Relaxed structures: P42/mnm MgSb2O6(001) on P3221 SiO2(01-11)

3 cells of MgSb2O6(001) on 2 of SiO2(01-11), with [100] along [2-1-10]; the film is strained by +4.8% and −1.9% in the plane and −0.7% along its normal. The learned potential PET-MAD placed the film on the substrate, for up to three pairs of terminations. DFT then relaxed up to 6 Å on each side of the interface, with the rest of the substrate held and the rest of the film rigid, and the same atoms of each slab alone.

The interface (12 Mg, 144 O, 24 Sb and 36 Si atoms), relaxed in r2SCAN+rVV10:
216
Lattice="4.874 0 0 0 13.6808 0 0 0 50.4" pbc="T T F"
O 3.545 5.478 6.766
O 1.108 12.318 6.766
O 1.809 3.472 7.565
O 4.245 10.313 7.565
Si 2.731 4.816 7.881
Si 0.294 11.656 7.881
O 4.761 1.616 8.031
O 2.324 8.456 8.031
Si 1.31 2.265 8.451
Si 3.747 9.106 8.451
O 2.303 0.99 8.579
O 4.74 7.83 8.579
Si 3.807 0.562 8.736
O 1.646 5.864 8.67
Si 1.37 7.403 8.736
O 4.083 12.705 8.67
O 3.58 4.306 9.238
O 1.143 11.146 9.238
O 1.1 2.708 10.011
O 3.537 9.549 10.011
O 4.152 0.84 10.682
O 1.715 7.68 10.682
Si 3.594 4.703 10.77
Si 1.157 11.543 10.77
O 4.586 5.973 11.053
O 2.149 12.813 11.053
Si 0.173 2.236 11.204
Si 2.61 9.077 11.204
O 2.179 5.136 11.405
O 4.616 11.976 11.405
O 4.017 3.386 11.633
Si 1.16 6.329 11.624
O 1.58 10.226 11.633
Si 3.597 13.17 11.624
O 1.107 1.922 12.459
O 3.544 8.762 12.459
O 1.107 6.646 13.2
O 3.544 13.487 13.2
Si 1.132 2.183 14.055
Si 3.569 9.024 14.055
O 4.112 5.115 14.203
O 1.675 11.955 14.203
O 2.092 3.444 14.375
O 4.529 10.285 14.375
Si 0.173 6.402 14.49
Si 2.61 13.242 14.49
O 4.529 2.519 14.605
O 2.092 9.36 14.605
O 1.675 0.849 14.777
O 4.112 7.689 14.777
Si 3.569 3.78 14.926
Si 1.132 10.621 14.926
O 1.107 6.158 15.781
O 3.544 12.998 15.781
O 3.544 4.042 16.521
O 1.107 10.882 16.521
Si 1.132 6.419 17.376
Si 3.569 13.259 17.376
O 1.675 2.51 17.524
O 4.112 9.351 17.524
O 4.529 0.84 17.697
O 2.092 7.68 17.697
Si 2.61 3.797 17.812
Si 0.173 10.638 17.812
O 4.529 6.755 17.927
O 2.092 13.595 17.927
O 1.675 5.085 18.099
O 4.112 11.925 18.099
Si 1.132 1.176 18.247
Si 3.569 8.016 18.247
O 3.544 3.553 19.102
O 1.107 10.393 19.102
O 1.107 1.437 19.843
O 3.544 8.277 19.843
Si 3.582 3.833 20.704
Si 1.118 10.71 20.69
O 4.103 13.603 20.669
O 1.591 6.815 20.764
O 2.08 11.981 20.868
O 4.551 5.086 20.993
Si 0.149 1.167 21.121
Si 2.565 8.054 21.107
O 2.123 4.244 21.26
O 4.519 11.047 21.262
O 4.132 2.487 21.405
O 1.74 9.404 21.402
Si 3.528 12.327 21.481
Si 1.125 5.488 21.568
O 3.427 7.663 22.418
O 0.96 0.779 22.479
O 3.358 12.788 22.99
O 1.084 5.873 23.136
O 2.241 2.668 23.637
O 0.401 8.935 23.708
Si 1.408 1.31 23.935
Si 3.912 8.131 23.866
O 4.394 4.144 24.019
O 1.644 11.227 24.043
Si 2.787 12.307 24.479
Si 0.535 5.323 24.603
Si 3.034 3.588 24.681
O 2.815 8.986 24.674
Si 1.374 9.767 24.675
O 2.385 0.288 24.826
O 4.324 6.785 24.8
O 4.148 11.397 24.769
O 0.133 1.686 24.868
O 2.154 4.914 25.117
O 2.927 2.773 26.119
O 0.723 9.758 26.213
O 0.067 4.996 26.261
O 2.479 12.076 26.37
Sb 4.014 1.184 26.457
O 1.99 7.294 26.461
O 0.089 13.23 26.537
Sb 3.481 6.236 26.623
Sb 4.158 11.143 26.647
O 0.034 2.225 27.905
Mg 1.321 3.813 27.902
Mg 1.424 8.514 27.874
O 3.167 9.848 27.909
O 2.878 0.704 27.999
O 4.565 7.083 28.034
Mg 1.518 12.926 27.97
O 2.886 5.088 28.093
O 0.15 11.502 28.311
Sb 3.878 1.512 29.549
O 2.385 2.868 29.545
O 0.495 0.164 29.594
O 0.437 4.694 29.55
Sb 3.834 6.069 29.591
O 2.344 7.418 29.568
O 0.514 9.248 29.597
Sb 3.893 10.58 29.63
O 2.463 11.994 29.602
O 2.923 0.588 31.009
O 4.811 2.447 31.006
Sb 1.435 3.776 31.047
O 2.898 5.136 31.042
O 4.801 6.973 31.039
O 2.93 9.655 31.048
Sb 1.426 8.31 31.065
O 4.847 11.526 31.073
Sb 1.441 12.894 31.06
O 0.542 0.101 32.606
Mg 3.873 1.49 32.605
O 2.332 2.879 32.605
O 0.542 4.661 32.606
Mg 3.873 6.05 32.605
O 2.332 7.44 32.605
O 0.542 9.221 32.606
Mg 3.873 10.61 32.605
O 2.332 12 32.605
O 2.93 0.562 34.18
O 4.824 2.412 34.178
Sb 1.437 3.77 34.153
O 2.93 5.122 34.18
O 4.824 6.973 34.178
Sb 1.437 8.33 34.153
O 2.93 9.682 34.18
O 4.824 11.533 34.178
Sb 1.437 12.89 34.153
O 0.489 0.134 35.625
O 2.385 2.845 35.625
O 0.489 4.694 35.625
O 2.385 7.405 35.625
O 0.489 9.255 35.625
O 2.385 11.966 35.625
Sb 3.875 1.491 35.652
Sb 3.875 6.051 35.652
Sb 3.875 10.611 35.652
O 2.98 0.6 37.199
O 4.769 2.381 37.2
Mg 1.437 3.77 37.2
O 2.98 5.16 37.199
O 4.769 6.941 37.2
Mg 1.437 8.331 37.2
O 2.98 9.72 37.199
O 4.769 11.501 37.2
Mg 1.437 12.891 37.2
O 0.498 0.151 38.748
O 2.377 2.833 38.748
O 0.498 4.712 38.748
O 2.377 7.393 38.748
O 0.498 9.272 38.748
O 2.377 11.953 38.748
Sb 3.874 1.491 38.766
Sb 3.874 6.051 38.766
Sb 3.874 10.611 38.766
O 2.936 0.553 40.244
O 4.813 2.427 40.243
Sb 1.437 3.771 40.192
O 2.936 5.113 40.244
O 4.813 6.987 40.243
Sb 1.437 8.332 40.192
O 2.936 9.673 40.244
O 4.813 11.548 40.243
Sb 1.437 12.892 40.192
O 0.518 0.139 41.722
O 2.356 2.845 41.722
O 0.518 4.699 41.722
O 2.356 7.405 41.722
O 0.518 9.259 41.722
O 2.356 11.965 41.722
Mg 3.872 1.49 42.024
Mg 3.872 6.05 42.024
Mg 3.872 10.611 42.024
Sb 1.439 3.774 43.191
Sb 1.439 8.334 43.191
Sb 1.439 12.894 43.191
O 2.749 0.466 43.62
O 0.128 2.523 43.625
O 2.749 5.027 43.62
O 0.128 7.083 43.625
O 2.749 9.587 43.62
O 0.128 11.644 43.625

The strained slab of P42/mnm MgSb2O6(001) alone (12 Mg, 72 O and 24 Sb atoms), relaxed in r2SCAN+rVV10:
108
Lattice="4.874 0 0 0 13.6808 0 0 0 30.72" pbc="T T F"
O 0.301 0.247 6.633
O 2.568 2.73 6.633
O 0.301 4.808 6.633
O 2.568 7.29 6.633
O 0.3 9.368 6.633
O 2.568 11.85 6.632
Sb 3.872 1.489 7.076
Sb 3.872 6.049 7.076
Sb 3.871 10.61 7.077
Mg 1.434 3.769 8.252
Mg 1.434 8.33 8.252
Mg 1.435 12.89 8.252
O 2.956 0.565 8.541
O 4.787 2.413 8.54
O 2.955 5.125 8.54
O 4.787 6.974 8.54
O 2.956 9.685 8.541
O 4.788 11.534 8.54
O 0.492 0.147 10.029
O 2.376 2.831 10.029
O 0.493 4.708 10.029
O 2.376 7.391 10.029
O 0.492 9.268 10.029
O 2.377 11.952 10.029
Sb 3.872 1.489 10.077
Sb 3.872 6.049 10.077
Sb 3.872 10.61 10.077
O 2.929 0.549 11.513
O 4.815 2.43 11.512
Sb 1.435 3.77 11.501
O 2.929 5.109 11.513
O 4.815 6.99 11.512
Sb 1.435 8.33 11.501
O 2.929 9.669 11.512
O 4.815 11.551 11.512
Sb 1.435 12.89 11.501
O 0.541 0.101 13.063
Mg 3.872 1.49 13.062
O 2.331 2.88 13.062
O 0.541 4.661 13.063
Mg 3.872 6.05 13.062
O 2.331 7.44 13.062
O 0.541 9.221 13.063
Mg 3.872 10.61 13.062
O 2.331 12 13.062
O 2.928 0.562 14.638
O 4.822 2.412 14.636
Sb 1.436 3.77 14.61
O 2.928 5.122 14.638
O 4.822 6.973 14.636
Sb 1.436 8.33 14.61
O 2.928 9.682 14.638
O 4.822 11.533 14.636
Sb 1.436 12.891 14.61
O 0.488 0.134 16.082
Sb 3.874 1.491 16.109
O 2.383 2.845 16.083
O 0.488 4.694 16.082
Sb 3.874 6.051 16.109
O 2.383 7.406 16.083
O 0.488 9.255 16.082
Sb 3.874 10.612 16.109
O 2.383 11.966 16.083
O 2.979 0.6 17.657
O 4.768 2.381 17.657
Mg 1.436 3.771 17.658
O 2.979 5.16 17.657
O 4.768 6.941 17.657
Mg 1.436 8.331 17.658
O 2.979 9.72 17.657
O 4.768 11.501 17.657
Mg 1.436 12.891 17.658
O 0.497 0.151 19.206
Sb 3.872 1.491 19.224
O 2.376 2.833 19.206
O 0.497 4.712 19.206
Sb 3.872 6.051 19.224
O 2.376 7.393 19.206
O 0.497 9.272 19.206
Sb 3.872 10.612 19.224
O 2.376 11.953 19.206
Sb 1.436 3.771 20.65
Sb 1.436 8.332 20.65
Sb 1.436 12.892 20.65
O 2.935 0.553 20.701
O 4.812 2.427 20.701
O 2.935 5.113 20.701
O 4.812 6.987 20.701
O 2.935 9.674 20.701
O 4.812 11.548 20.701
O 0.517 0.139 22.179
O 2.354 2.845 22.18
O 0.517 4.699 22.179
O 2.354 7.405 22.18
O 0.517 9.26 22.179
O 2.354 11.965 22.18
Mg 3.871 1.49 22.482
Mg 3.871 6.051 22.482
Mg 3.871 10.611 22.482
Sb 1.437 3.774 23.648
Sb 1.437 8.334 23.648
Sb 1.437 12.894 23.648
O 2.748 0.466 24.077
O 0.127 2.523 24.083
O 2.748 5.027 24.077
O 0.127 7.083 24.083
O 2.748 9.587 24.077
O 0.127 11.644 24.083
